Relaxed point defects in CaSb (P-62m)

Each is one defect in a periodic cell, named by the atoms that it adds and removes. Nearby atoms may have rearranged, and its site needn't be the most stable one. Unless it was free, the lattice is the bulk crystal's, which may come from another functional.

One Ca vacancy (Ca23Sb24), relaxed in r2SCAN:
47
Lattice="-4.196 7.2677 -6.4213 0 0 -12.8426 -12.5881 -7.2677 -25.6851" pbc="T T T"
Sb -16.735 -0.002 -43.211
Ca -15.319 -2.497 -41.792
Ca -13.905 -4.946 -38.528
Ca -14.142 0.002 -38.528
Sb -12.603 -2.403 -37.054
Ca -15.319 -2.497 -35.263
Sb -16.735 -0.002 -33.845
Sb -12.585 -2.426 -33.549
Sb -12.597 2.411 -33.54
Ca -13.916 -4.932 -32.106
Sb -12.585 -2.426 -30.664
Sb -12.597 2.411 -30.673
Ca -11.322 -0.001 -28.95
Ca -11.121 -4.782 -28.858
Sb -8.404 0.008 -27.45
Sb -8.395 4.841 -27.286
Sb -12.603 -2.403 -27.159
Sb -12.593 2.404 -27.15
Ca -9.747 -2.334 -25.685
Ca -9.712 2.391 -25.685
Sb -12.593 2.404 -24.22
Sb -8.395 4.841 -24.084
Sb -8.404 0.008 -23.92
Ca -11.121 -4.782 -22.512
Ca -6.966 -2.525 -22.491
Ca -6.925 2.497 -22.47
Ca -11.322 -0.001 -22.42
Sb -8.39 0.002 -21.021
Ca -9.755 -2.332 -19.264
Ca -5.666 -0.067 -19.264
Ca -9.726 2.385 -19.264
Ca -5.578 4.961 -19.264
Sb -4.2 2.417 -17.804
Sb -8.39 0.002 -17.507
Ca -6.925 2.497 -16.058
Ca -6.966 -2.525 -16.036
Ca -2.905 0.019 -16.036
Sb -4.193 -2.42 -14.426
Sb -4.193 2.441 -14.303
Ca -5.675 -0.047 -12.843
Ca -5.612 4.954 -12.843
Sb -4.193 2.441 -11.382
Sb -4.193 -2.42 -11.259
Ca -2.905 0.019 -9.649
Sb -0.028 -0.008 -8.209
Sb -4.2 2.417 -7.881
Sb -0.028 -0.008 -4.633

One Sb vacancy (Ca24Sb23), relaxed in r2SCAN:
47
Lattice="-4.196 7.2677 -6.4213 0 0 -12.8426 -12.5881 -7.2677 -25.6851" pbc="T T T"
Ca -15.296 -2.418 -41.728
Ca -14.05 0.08 -38.612
Sb -12.587 -7.207 -36.889
Sb -16.73 -0.022 -36.885
Ca -11.143 -4.915 -35.211
Sb -12.594 -2.429 -33.777
Ca -14.036 0.054 -32.131
Sb -12.59 -2.426 -30.704
Ca -11.231 -4.765 -28.884
Ca -11.31 -0.07 -28.889
Sb -8.376 0.014 -27.453
Sb -8.402 -4.826 -27.294
Sb -12.56 2.425 -27.295
Sb -12.581 -2.423 -27.027
Ca -9.66 -2.381 -25.797
Ca -9.805 2.326 -25.688
Sb -8.384 4.836 -24.223
Sb -8.447 -4.814 -24.073
Sb -12.601 2.369 -24.071
Sb -8.432 -0.027 -23.933
Ca -6.923 -2.479 -22.471
Ca -6.967 2.509 -22.466
Ca -11.209 0.079 -22.349
Sb -8.366 0.007 -20.987
Sb -4.194 -2.422 -20.726
Ca -9.723 -2.425 -19.285
Ca -5.647 0.061 -19.242
Ca -9.827 2.355 -19.239
Ca -5.516 4.869 -19.233
Sb -4.173 2.43 -17.637
Sb -8.416 -0.014 -17.531
Ca -6.918 -2.491 -16.073
Ca -2.811 -0.038 -16.068
Ca -6.976 2.515 -16.067
Sb -4.204 2.419 -14.486
Sb -4.213 7.242 -14.481
Sb -4.197 -2.416 -14.303
Ca -5.653 0.082 -12.852
Ca -1.467 2.326 -12.948
Ca -5.504 4.84 -12.846
Sb -4.202 -2.406 -11.377
Sb -4.155 2.436 -11.22
Ca -2.824 -0.02 -9.628
Ca -2.905 4.825 -9.504
Sb -4.212 2.4 -8.009
Ca -1.413 2.347 -6.438
Sb -0.011 0.011 -1.636
